Relaxed point defects in CoAl3Nb2 (P4/mmm)

Each is one defect in a periodic cell, named by the atoms that it adds and removes. Nearby atoms may have rearranged, and its site needn't be the most stable one. Unless it was free, the lattice is the bulk crystal's, which may come from another functional.

One Nb vacancy (Al54Co18Nb35, net moment 0.6 μB), relaxed in r2SCAN:
107
Lattice="0 8.5658 0 8.5658 8.5658 0 17.1316 17.1316 -21.9378" pbc="T T T"
Co 17.132 19.973 -21.908
Co 19.983 19.983 -21.932
Co 19.983 22.846 -21.932
Co 22.846 22.846 -21.932
Co 17.132 22.856 -21.908
Co 19.973 25.697 -21.908
Co 22.856 25.697 -21.908
Co 22.846 28.548 -21.932
Al 18.562 21.414 -20.555
Al 21.414 21.414 -20.57
Al 21.414 24.267 -20.555
Al 21.414 27.128 -20.555
Al 24.267 29.98 -20.555
Al 18.543 18.543 -20.527
Al 18.543 24.286 -20.527
Al 24.286 24.286 -20.527
Al 24.286 27.108 -20.527
Nb 17.132 20.001 -18.523
Nb 19.987 19.987 -18.542
Nb 17.132 22.828 -18.523
Nb 19.987 22.842 -18.542
Nb 22.842 22.842 -18.542
Nb 20.001 25.697 -18.523
Nb 22.828 25.697 -18.523
Nb 22.842 28.553 -18.542
Al 15.702 15.702 -16.492
Al 15.702 18.561 -16.492
Al 18.561 18.561 -16.492
Al 15.688 21.414 -16.47
Al 18.576 21.414 -16.47
Al 21.414 21.414 -16.463
Al 18.561 24.268 -16.492
Al 21.414 24.253 -16.47
Al 21.414 27.141 -16.47
Nb 11.427 11.427 -14.378
Nb 11.427 14.271 -14.378
Nb 14.271 14.271 -14.378
Nb 11.416 17.132 -14.408
Nb 14.281 17.132 -14.408
Nb 17.132 17.132 -14.401
Nb 14.271 19.992 -14.378
Nb 17.132 19.982 -14.408
Nb 17.132 22.847 -14.408
Al 9.992 9.992 -12.355
Al 9.988 12.849 -12.353
Al 9.992 15.705 -12.355
Al 12.849 15.709 -12.353
Al 15.705 15.705 -12.355
Al 12.849 18.554 -12.353
Al 15.705 18.558 -12.355
Al 15.709 21.414 -12.353
Al 12.849 12.849 -12.338
Co 11.42 11.42 -10.977
Co 11.42 14.278 -10.977
Co 14.278 14.278 -10.977
Co 11.42 17.132 -10.976
Co 14.277 17.132 -10.976
Co 17.132 17.132 -10.977
Co 14.278 19.985 -10.977
Co 17.132 19.986 -10.976
Co 17.132 22.843 -10.976
Al 9.993 9.993 -9.602
Al 9.993 12.849 -9.602
Al 12.849 12.849 -9.601
Al 9.993 15.705 -9.602
Al 12.849 15.704 -9.602
Al 15.705 15.705 -9.602
Al 12.849 18.559 -9.602
Al 15.705 18.559 -9.602
Al 15.704 21.414 -9.602
Nb 8.566 8.566 -7.563
Nb 8.566 11.421 -7.561
Nb 11.421 11.421 -7.563
Nb 8.566 14.277 -7.561
Nb 11.421 14.277 -7.563
Nb 14.277 14.277 -7.563
Nb 11.421 17.132 -7.561
Nb 14.277 17.132 -7.561
Nb 14.277 19.986 -7.563
Al 4.283 4.283 -5.481
Al 4.283 7.137 -5.481
Al 7.139 7.139 -5.48
Al 4.283 9.994 -5.481
Al 7.139 9.992 -5.48
Al 9.992 9.992 -5.48
Al 7.137 12.849 -5.481
Al 9.994 12.849 -5.481
Al 9.992 15.705 -5.48
Nb 2.855 2.855 -3.399
Nb 2.855 5.711 -3.399
Nb 5.711 5.711 -3.399
Nb 2.857 8.566 -3.401
Nb 5.708 8.566 -3.401
Nb 8.566 8.566 -3.39
Nb 5.711 11.421 -3.399
Nb 8.566 11.423 -3.401
Nb 8.566 14.274 -3.401
Al 1.431 1.431 -1.362
Al 1.421 4.283 -1.357
Al 4.283 4.283 -1.36
Al 1.431 7.135 -1.362
Al 4.283 7.144 -1.357
Al 7.135 7.135 -1.362
Al 4.283 9.987 -1.357
Al 7.135 9.997 -1.362
Al 7.144 12.849 -1.357
Co 8.566 8.566 -0.042

One Co vacancy (Al54Co17Nb36, net moment 1.9 μB), relaxed in r2SCAN:
107
Lattice="0 8.5658 0 8.5658 8.5658 0 17.1316 17.1316 -21.9378" pbc="T T T"
Al 18.518 18.518 -20.6
Al 18.565 21.414 -20.57
Al 21.414 21.414 -20.574
Al 18.518 24.311 -20.6
Al 21.414 24.264 -20.57
Al 24.311 24.311 -20.6
Al 21.414 27.131 -20.57
Al 24.311 27.084 -20.6
Al 24.264 29.98 -20.57
Nb 17.132 19.973 -18.562
Nb 17.132 22.856 -18.562
Nb 19.973 25.697 -18.562
Nb 22.856 25.697 -18.562
Nb 17.132 17.132 -18.486
Nb 19.986 19.986 -18.545
Nb 19.986 22.843 -18.545
Nb 22.843 22.843 -18.545
Nb 22.843 28.552 -18.545
Al 15.698 15.698 -16.458
Al 15.698 18.565 -16.458
Al 18.565 18.565 -16.458
Al 15.71 21.414 -16.47
Al 18.554 21.414 -16.47
Al 21.414 21.414 -16.463
Al 18.565 24.264 -16.458
Al 21.414 24.275 -16.47
Al 21.414 27.119 -16.47
Nb 11.421 11.421 -14.385
Nb 11.421 14.276 -14.385
Nb 14.276 14.276 -14.385
Nb 11.424 17.132 -14.38
Nb 14.274 17.132 -14.38
Nb 17.132 17.132 -14.38
Nb 14.276 19.987 -14.385
Nb 17.132 19.989 -14.38
Nb 17.132 22.84 -14.38
Al 9.994 9.994 -12.343
Al 9.994 12.849 -12.343
Al 12.849 12.849 -12.345
Al 9.994 15.704 -12.343
Al 12.849 15.703 -12.343
Al 15.704 15.704 -12.343
Al 12.849 18.56 -12.343
Al 15.704 18.559 -12.343
Al 15.703 21.414 -12.343
Co 8.566 8.566 -10.969
Co 8.566 11.421 -10.969
Co 11.422 11.422 -10.969
Co 8.566 14.276 -10.969
Co 11.422 14.276 -10.969
Co 14.276 14.276 -10.969
Co 11.421 17.132 -10.969
Co 14.276 17.132 -10.969
Co 14.276 19.987 -10.969
Al 9.994 9.994 -9.595
Al 9.994 12.849 -9.595
Al 12.849 12.849 -9.593
Al 9.994 15.704 -9.595
Al 12.849 15.703 -9.595
Al 15.704 15.704 -9.595
Al 12.849 18.56 -9.595
Al 15.704 18.559 -9.595
Al 15.703 21.414 -9.595
Nb 8.566 8.566 -7.557
Nb 8.566 11.424 -7.558
Nb 11.421 11.421 -7.553
Nb 8.566 14.274 -7.558
Nb 11.421 14.276 -7.553
Nb 14.276 14.276 -7.553
Nb 11.424 17.132 -7.558
Nb 14.274 17.132 -7.558
Nb 14.276 19.987 -7.553
Al 4.283 4.283 -5.474
Al 4.283 7.144 -5.468
Al 7.133 7.133 -5.48
Al 4.283 9.988 -5.468
Al 7.133 9.999 -5.48
Al 9.999 9.999 -5.48
Al 7.144 12.849 -5.468
Al 9.988 12.849 -5.468
Al 9.999 15.698 -5.48
Nb 8.566 8.566 -3.452
Nb 2.855 2.855 -3.393
Nb 2.855 5.711 -3.393
Nb 5.711 5.711 -3.393
Nb 2.841 8.566 -3.376
Nb 5.724 8.566 -3.376
Nb 5.711 11.421 -3.393
Nb 8.566 11.407 -3.376
Nb 8.566 14.29 -3.376
Al 1.433 4.283 -1.368
Al 4.283 4.283 -1.364
Al 4.283 7.133 -1.368
Al 4.283 9.999 -1.368
Al 7.133 12.849 -1.368
Al 1.387 1.387 -1.338
Al 1.387 7.179 -1.338
Al 7.179 7.179 -1.338
Al 7.179 9.952 -1.338
Co 2.841 2.841 0
Co 0 2.883 0
Co 0 5.683 0
Co 2.841 5.725 0
Co 5.725 5.725 0
Co 2.883 8.566 0
Co 5.683 8.566 0
Co 5.725 11.406 0

One Al vacancy (Al53Co18Nb36, net moment 1.1 μB), relaxed in r2SCAN:
107
Lattice="0 8.5658 0 8.5658 8.5658 0 17.1316 17.1316 -21.9378" pbc="T T T"
Co 17.156 17.157 -21.924
Co 17.119 19.978 -21.918
Co 17.157 22.831 -21.923
Co 19.992 22.874 -21.932
Co 19.977 25.685 -21.918
Co 22.83 25.724 -21.923
Co 22.873 28.559 -21.932
Al 18.633 21.319 -20.61
Al 21.395 21.396 -20.6
Al 18.56 24.285 -20.565
Al 21.428 24.275 -20.569
Al 24.274 24.275 -20.576
Al 24.284 27.126 -20.565
Al 21.318 27.2 -20.61
Al 24.274 29.995 -20.569
Co 18.587 18.587 -20.453
Nb 17.143 17.144 -18.558
Nb 17.148 19.992 -18.563
Nb 17.143 22.845 -18.558
Nb 19.996 22.827 -18.574
Nb 19.991 25.715 -18.563
Nb 22.845 25.71 -18.558
Nb 22.826 28.563 -18.574
Nb 19.983 19.984 -18.497
Nb 22.852 22.852 -18.548
Al 15.714 15.715 -16.475
Al 15.71 18.572 -16.483
Al 18.559 18.559 -16.468
Al 15.71 21.417 -16.479
Al 18.559 21.424 -16.47
Al 21.425 21.425 -16.469
Al 18.572 24.277 -16.483
Al 21.416 24.277 -16.479
Al 21.424 27.125 -16.47
Nb 11.427 11.428 -14.39
Nb 11.428 14.285 -14.382
Nb 14.284 14.285 -14.392
Nb 11.429 17.136 -14.387
Nb 14.284 17.142 -14.386
Nb 17.139 17.14 -14.391
Nb 14.285 19.995 -14.382
Nb 17.135 19.995 -14.387
Nb 17.141 22.851 -14.386
Al 10.001 10.002 -12.348
Al 10.001 12.855 -12.347
Al 12.855 12.856 -12.347
Al 10.001 15.713 -12.346
Al 12.856 15.712 -12.347
Al 15.712 15.712 -12.349
Al 12.855 18.568 -12.347
Al 15.712 18.567 -12.346
Al 15.712 21.423 -12.347
Co 8.573 8.574 -10.97
Co 8.574 11.429 -10.97
Co 11.428 11.429 -10.968
Co 8.573 14.285 -10.972
Co 11.429 14.284 -10.972
Co 14.284 14.285 -10.971
Co 11.428 17.14 -10.97
Co 14.284 17.139 -10.972
Co 14.284 19.995 -10.972
Al 10.001 10.002 -9.596
Al 10.001 12.858 -9.595
Al 12.856 12.857 -9.595
Al 10 15.711 -9.596
Al 12.857 15.713 -9.596
Al 15.712 15.712 -9.594
Al 12.857 18.567 -9.595
Al 15.711 18.567 -9.596
Al 15.712 21.423 -9.596
Nb 8.574 8.575 -7.552
Nb 8.572 11.43 -7.558
Nb 11.429 11.43 -7.556
Nb 8.573 14.285 -7.551
Nb 11.429 14.288 -7.557
Nb 14.284 14.285 -7.553
Nb 11.429 17.138 -7.558
Nb 14.284 17.14 -7.551
Nb 14.287 19.996 -7.557
Al 4.296 4.297 -5.475
Al 4.285 7.147 -5.465
Al 7.146 7.147 -5.47
Al 4.295 9.997 -5.476
Al 7.148 10.007 -5.465
Al 9.996 9.997 -5.476
Al 7.146 12.852 -5.465
Al 9.996 12.861 -5.476
Al 10.006 15.714 -5.465
Nb 2.86 2.861 -3.443
Nb 2.864 5.708 -3.374
Nb 5.718 5.719 -3.384
Nb 2.86 8.589 -3.373
Nb 5.718 8.572 -3.39
Nb 8.577 8.577 -3.382
Nb 5.707 11.431 -3.374
Nb 8.589 11.427 -3.373
Nb 8.571 14.285 -3.39
Al 1.425 7.145 -1.363
Al 4.29 7.154 -1.36
Al 7.15 7.151 -1.353
Al 7.144 9.992 -1.363
Al 7.153 12.856 -1.36
Al 1.489 1.489 -1.286
Al 4.245 4.246 -1.332
Al 1.467 4.263 -1.344
Al 4.262 10.034 -1.344
Co 5.705 5.706 -0.008
